Relaxed structures: I41md NbP(001) on P42/mnm GeO2(100)

6 cells of NbP(001) on 5 of GeO2(100), with [2-10] along [012]; the film is strained by −1.7% and −3.6% in the plane and +2.5% along its normal. The learned potential PET-MAD placed the film on the substrate, for up to three pairs of terminations. DFT then relaxed up to 6 Å on each side of the interface, with the rest of the substrate held and the rest of the film rigid, and the same atoms of each slab alone.

The interface (40 Ge, 30 Nb, 80 O and 30 P atoms), relaxed in r2SCAN+rVV10:
180
Lattice="-5.7505 4.3996 0 -2.8753 -8.7991 0 0 0 44.8" pbc="T T F"
O -2.876 -7.196 6.634
O -5.751 -2.797 6.634
O -2.876 -2.797 6.634
O -5.751 1.603 6.634
O -2.876 1.603 6.634
Ge -4.314 -6.675 7.606
Ge -7.189 -2.275 7.606
Ge -4.314 -2.275 7.606
Ge -1.438 -2.275 7.606
Ge -4.314 2.125 7.606
O -5.75 -5.596 8.376
O -2.875 -5.596 8.376
O -5.75 -1.196 8.376
O -2.875 -1.196 8.376
O -5.75 3.203 8.376
O -7.188 -3.476 8.991
O -4.313 -3.476 8.991
O -1.438 -3.476 8.991
O -4.313 0.923 8.991
O -1.438 0.923 8.991
Ge -2.875 -8.797 9.805
Ge -5.75 -4.397 9.805
Ge -2.875 -4.397 9.805
Ge -5.75 0.002 9.805
Ge -2.875 0.002 9.805
O -7.188 -5.254 10.649
O -4.312 -5.254 10.649
O -7.188 -0.855 10.649
O -4.312 -0.855 10.649
O -1.437 -0.855 10.649
O -2.875 -7.454 11.156
O -5.751 -3.055 11.156
O -2.875 -3.055 11.156
O -5.751 1.345 11.156
O -2.875 1.345 11.156
Ge -4.313 -6.599 12.007
Ge -7.188 -2.2 12.007
Ge -4.313 -2.2 12.007
Ge -1.438 -2.2 12.007
Ge -4.313 2.2 12.007
O -5.75 -5.744 12.863
O -2.875 -5.744 12.863
O -5.75 -1.344 12.863
O -2.875 -1.344 12.863
O -5.75 3.055 12.863
O -7.188 -3.544 13.351
O -4.313 -3.544 13.351
O -1.438 -3.544 13.351
O -4.313 0.856 13.351
O -1.438 0.856 13.351
Ge -5.75 -4.4 14.207
Ge -2.875 -4.4 14.207
Ge -5.75 0 14.207
Ge -2.875 0 14.207
Ge 0 0 14.207
O -7.188 -5.255 15.063
O -4.313 -5.255 15.063
O -7.188 -0.856 15.063
O -4.313 -0.856 15.063
O -1.438 -0.856 15.063
O -2.875 -7.455 15.551
O -5.75 -3.055 15.551
O -2.875 -3.055 15.551
O -5.75 1.344 15.551
O -2.875 1.344 15.551
Ge -4.313 -6.599 16.407
Ge -7.188 -2.2 16.407
Ge -4.313 -2.2 16.407
Ge -1.438 -2.2 16.407
Ge -4.313 2.2 16.407
O -5.75 -5.744 17.262
O -2.875 -5.744 17.262
O -5.75 -1.344 17.262
O -2.875 -1.344 17.262
O -5.75 3.055 17.262
O -7.188 -3.544 17.751
O -4.313 -3.544 17.751
O -1.438 -3.544 17.751
O -4.313 0.856 17.751
O -1.438 0.856 17.751
Ge -5.75 -4.4 18.607
Ge -2.875 -4.4 18.607
Ge -5.75 0 18.607
Ge -2.875 0 18.607
Ge 0 0 18.607
O -7.192 -5.25 19.478
O -4.308 -5.248 19.467
O -7.197 -0.84 19.471
O -4.312 -0.843 19.468
O -1.431 -0.844 19.481
O -5.781 -3.041 19.92
O -2.872 -3.014 19.887
O -5.734 1.35 19.946
O -2.88 1.353 19.939
O -2.864 -7.444 19.959
Ge -4.309 -6.589 20.804
Ge -7.2 -2.182 20.81
Ge -4.318 -2.204 20.765
Ge -1.44 -2.228 20.799
Ge -4.301 2.183 20.815
O -5.761 -1.366 21.639
O -5.737 -5.756 21.667
O -2.9 -5.78 21.74
O -2.866 -1.401 21.709
O -5.737 2.999 21.714
O -4.33 -3.557 22.005
O -1.461 -3.648 22.021
O -1.446 0.777 22.04
O -7.175 -3.567 22.233
O -4.303 0.774 22.173
Ge -5.702 -4.388 23.016
Ge -2.917 -4.291 23.018
Ge -5.784 -0.044 22.982
Ge -2.836 0.014 23
Ge -0.023 -0.006 22.984
O -7.122 -0.961 23.966
O -6.567 -5.901 24.071
O -4.739 -1.217 24.056
O -3.973 -6.647 24.237
O -6.031 1.363 24.159
Nb -4.859 -5.202 25.405
Nb -1.833 -3.704 25.496
Nb -6.152 -2.049 25.474
Nb -4.796 2.23 25.538
Nb -3.453 -7.936 25.551
Nb -3.411 -0.725 25.584
P -6.974 -4.268 26.495
P -4.027 -3.019 26.465
P -1.229 -1.457 26.522
P -2.618 -5.82 26.602
P -2.715 1.438 26.634
P -5.495 0.027 26.683
Nb -5.505 -3.655 28.441
Nb -4.07 -6.591 28.512
Nb -2.648 -2.199 28.451
Nb -6.96 -0.734 28.523
Nb -5.504 3.682 28.463
Nb -4.073 0.75 28.553
P -6.227 -5.831 29.5
P -3.366 -4.385 29.501
P -7.665 -2.932 29.5
P -4.788 -1.485 29.502
P -1.906 -0.006 29.499
P -6.25 1.49 29.502
Nb -2.637 -5.857 31.423
Nb -6.95 -4.391 31.423
Nb -4.075 -2.924 31.423
Nb -1.199 -1.458 31.423
Nb -5.512 0.009 31.423
Nb -2.637 1.476 31.423
P -3.355 -8.057 32.417
P -4.793 -5.125 32.417
P -1.917 -3.658 32.417
P -6.23 -2.191 32.417
P -3.355 -0.725 32.417
P -4.793 2.208 32.417
Nb -6.229 -5.859 34.328
Nb -3.354 -4.392 34.328
Nb -7.667 -2.926 34.328
Nb -4.791 -1.459 34.328
Nb -1.916 0.007 34.328
Nb -6.229 1.474 34.328
P -4.073 -6.593 35.338
P -5.51 -3.66 35.338
P -2.635 -2.193 35.338
P -6.948 -0.727 35.338
P -4.073 0.74 35.338
P -5.51 3.673 35.338
Nb -3.354 -8.062 37.281
Nb -4.792 -5.129 37.281
Nb -1.916 -3.663 37.281
Nb -6.229 -2.196 37.281
Nb -3.354 -0.729 37.281
Nb -4.792 2.204 37.281
P -2.636 -5.862 38.239
P -6.949 -4.396 38.239
P -4.074 -2.929 38.239
P -1.199 -1.463 38.239
P -5.512 0.004 38.239
P -2.636 1.47 38.239

The strained slab of I41md NbP(001) alone (30 Nb and 30 P atoms), relaxed in r2SCAN+rVV10:
60
Lattice="-5.7505 4.3996 0 -2.8753 -8.7991 0 0 0 25.6" pbc="T T F"
Nb -3.368 -8.034 6.469
Nb -4.805 -5.101 6.469
Nb -1.93 -3.635 6.469
Nb -6.243 -2.168 6.469
Nb -3.368 -0.701 6.469
Nb -4.805 2.232 6.469
P -2.649 -5.835 7.379
P -6.962 -4.368 7.379
P -4.087 -2.901 7.38
P -1.211 -1.435 7.379
P -5.524 0.032 7.379
P -2.649 1.498 7.38
Nb -4.087 -6.568 9.305
Nb -5.524 -3.635 9.305
Nb -2.649 -2.168 9.305
Nb -6.962 -0.702 9.304
Nb -4.087 0.765 9.305
Nb -5.524 3.698 9.305
P -6.243 -5.835 10.315
P -3.368 -4.368 10.315
P -7.681 -2.901 10.315
P -4.806 -1.435 10.315
P -1.93 0.032 10.315
P -6.243 1.498 10.315
Nb -2.649 -5.835 12.224
Nb -6.962 -4.368 12.224
Nb -4.087 -2.901 12.224
Nb -1.212 -1.435 12.224
Nb -5.525 0.032 12.224
Nb -2.649 1.498 12.224
P -3.367 -8.035 13.218
P -4.805 -5.102 13.218
P -1.93 -3.635 13.218
P -6.243 -2.169 13.218
P -3.367 -0.702 13.218
P -4.805 2.231 13.218
Nb -6.241 -5.836 15.129
Nb -3.366 -4.37 15.129
Nb -7.679 -2.903 15.129
Nb -4.803 -1.437 15.129
Nb -1.928 0.03 15.129
Nb -6.241 1.496 15.129
P -4.085 -6.57 16.139
P -5.523 -3.637 16.139
P -2.647 -2.171 16.139
P -6.96 -0.704 16.139
P -4.085 0.762 16.139
P -5.523 3.695 16.139
Nb -3.366 -8.04 18.082
Nb -4.804 -5.106 18.082
Nb -1.929 -3.64 18.082
Nb -6.242 -2.174 18.082
Nb -3.366 -0.707 18.082
Nb -4.804 2.226 18.082
P -2.649 -5.84 19.04
P -6.962 -4.373 19.04
P -4.086 -2.906 19.04
P -1.211 -1.44 19.04
P -5.524 0.027 19.04
P -2.649 1.493 19.04
